Relaxed point defects in Ca3Ta2O8 (I41/a)

Each is one defect in a periodic cell, named by the atoms that it adds and removes. Nearby atoms may have rearranged, and its site needn't be the most stable one. Unless it was free, the lattice is the bulk crystal's, which may come from another functional.

One interstitial Ga atom (Ca12GaO32Ta8, charge +3), loosely relaxed in r2SCAN:
53
Lattice="5.8342 -5.8342 5.0184 5.8342 5.8342 5.0184 -5.8342 -5.8342 5.0184" pbc="T T T"
O 0.401 -0.734 2.623
Ca 0.031 -2.981 3.774
Ca 1.531 0.651 3.985
O 5.414 1.36 4.807
O 2.347 -3.427 4.926
Ga 4.468 2.95 4.887
O 2.526 2.483 4.999
O -2.286 -2.423 5.123
O 3.412 -0.61 5.226
O -3.396 -5.145 5.256
O 5.435 -4.809 5.252
O -0.661 -4.469 5.613
O 0.741 -1.444 5.648
Ca 1.502 -5.234 6.071
Ta 2.508 -2.042 6.143
Ca 5.875 -2.843 6.153
Ta 6.736 0.736 6.228
Ta -2.305 -3.898 6.328
Ta 4.858 -6.392 6.384
Ca -3.571 -7.32 6.529
Ca 3.283 1.283 6.754
O 4.286 3.438 6.799
O 7.45 2.255 7.065
O 7.973 -0.459 7.293
O 0.423 -6.585 7.429
O 3.545 -5.504 7.437
O 7.548 -3.338 7.428
O 4.135 -2.424 7.384
O 5.339 0.723 7.525
O 1.89 -3.412 7.575
O -2.299 -5.467 7.692
Ca 0.236 -2.059 7.814
O 2.153 -0.517 7.835
O -1.791 -2.686 7.945
O -1.551 -8.151 8.152
Ca 9.297 1.328 8.417
Ca 2.253 -7.224 8.611
Ta -0.969 -6.464 8.7
Ta 7.966 -1.857 8.693
Ta 3.53 -3.794 8.799
Ta 0.956 0.658 8.846
Ca 4.358 -0.54 9.091
O 5.203 -4.458 9.465
O 6.404 -1.394 9.559
O 9.146 -0.741 9.83
O 2.509 -5.058 9.886
O 0.16 -1.497 9.945
O 0.426 -6.825 10.095
O 3.627 -2.428 10.095
Ca 4.421 -6.239 10.749
Ca 5.759 -2.828 11.305
O 5.372 -5.466 12.622
O 7.323 -3.578 13.099

One interstitial Ga atom (Ca12GaO32Ta8, charge +1), loosely relaxed in r2SCAN:
53
Lattice="5.8342 -5.8342 5.0184 5.8342 5.8342 5.0184 -5.8342 -5.8342 5.0184" pbc="T T T"
O -1.565 -2.247 1.943
O 0.381 -0.356 2.324
Ca -0.161 -2.952 3.729
Ga 2.543 -1.963 3.755
Ca 1.512 0.653 3.885
O -2.16 -2.463 4.926
O 5.345 -4.659 5.014
O 5.388 1.137 4.959
O 2.492 -3.37 5.103
O -3.396 -5.068 5.226
O 3.441 -0.787 5.291
O -0.64 -4.502 5.54
O 0.683 -1.477 5.733
Ca 1.497 -5.24 5.968
Ta 4.791 -6.423 6.204
Ca 5.756 -2.892 6.187
Ta -2.267 -3.839 6.253
Ta 6.818 0.661 6.317
Ta 2.309 -1.948 6.543
Ca 3.497 1.431 6.522
O 7.458 2.313 6.909
O 3.569 -5.358 7.308
O 7.56 -3.339 7.374
O 8.05 -0.4 7.359
O 0.507 -6.521 7.469
O 4.111 -2.449 7.537
O -1.833 -2.383 7.568
O 5.399 0.754 7.601
O -2.022 -5.239 7.787
O 1.78 -3.369 7.757
O 2.292 -0.392 7.789
O 1.63 -9.351 8.057
O -1.397 -8.161 8.316
Ca 2.405 -7.221 8.499
Ca 9.408 1.242 8.513
Ca -0.13 -2.965 8.728
Ta -0.785 -6.378 8.814
Ta 8.058 -1.974 8.751
Ta 0.936 0.72 8.751
Ta 3.627 -3.887 8.87
Ca 4.395 -0.551 9.095
O 5.234 -4.579 9.518
O 6.463 -1.324 9.49
O 0.34 -1.132 9.774
O 9.118 -0.674 9.802
O 2.53 -5.127 9.88
O 8.079 -3.363 10.046
O 0.586 -6.93 10.151
O 3.715 -2.482 10.164
Ca 4.388 -6.424 11.005
Ca 2.07 -1.371 11.184
Ca 5.862 -2.917 11.296
O 5.445 -5.093 12.413

One interstitial Ga atom (Ca12GaO32Ta8, charge +2, atomic moments summing to 0.8 μB), loosely relaxed in r2SCAN:
53
Lattice="5.8342 -5.8342 5.0184 5.8342 5.8342 5.0184 -5.8342 -5.8342 5.0184" pbc="T T T"
O -1.651 -2.255 1.948
O 0.413 -0.66 2.46
Ca -0.215 -2.913 3.737
Ga 2.621 -2.109 3.734
Ca 1.495 0.627 3.898
O -2.197 -2.449 4.933
O 5.395 1.183 4.969
O 5.374 -4.685 5.073
O 2.468 -3.394 5.063
O -3.376 -5.091 5.216
O 3.379 -0.802 5.171
O -0.648 -4.481 5.547
O 0.704 -1.449 5.601
Ca 1.48 -5.255 5.952
Ca 5.788 -2.861 6.178
Ta 4.819 -6.465 6.251
Ta -2.279 -3.831 6.251
Ta 6.854 0.724 6.345
Ta 2.281 -1.929 6.525
Ca 3.478 1.445 6.511
O 7.591 2.334 7.151
O 3.618 -5.349 7.317
O 8.026 -0.412 7.348
O 7.552 -3.372 7.386
O 0.49 -6.498 7.484
O 4.088 -2.428 7.47
O -1.847 -2.374 7.559
O 5.408 0.823 7.584
O 1.752 -3.353 7.696
O 2.278 -0.388 7.746
O -2.055 -5.24 7.789
O 1.596 -9.337 8.093
O -1.418 -8.139 8.241
Ca 2.377 -7.209 8.505
Ca 9.434 1.147 8.546
Ca -0.137 -2.93 8.718
Ta -0.792 -6.323 8.825
Ta 3.632 -3.859 8.831
Ta 8.058 -2 8.76
Ta 0.945 0.721 8.773
Ca 4.42 -0.516 9.065
O 5.219 -4.567 9.5
O 6.483 -1.289 9.49
O 0.375 -1.145 9.829
O 9.172 -0.751 9.819
O 2.489 -5.011 9.892
O 8.026 -3.383 10.052
O 3.739 -2.445 10.11
O 0.567 -6.864 10.182
Ca 4.403 -6.41 10.975
Ca 2.136 -1.367 11.169
Ca 5.85 -2.914 11.289
O 5.455 -5.134 12.436
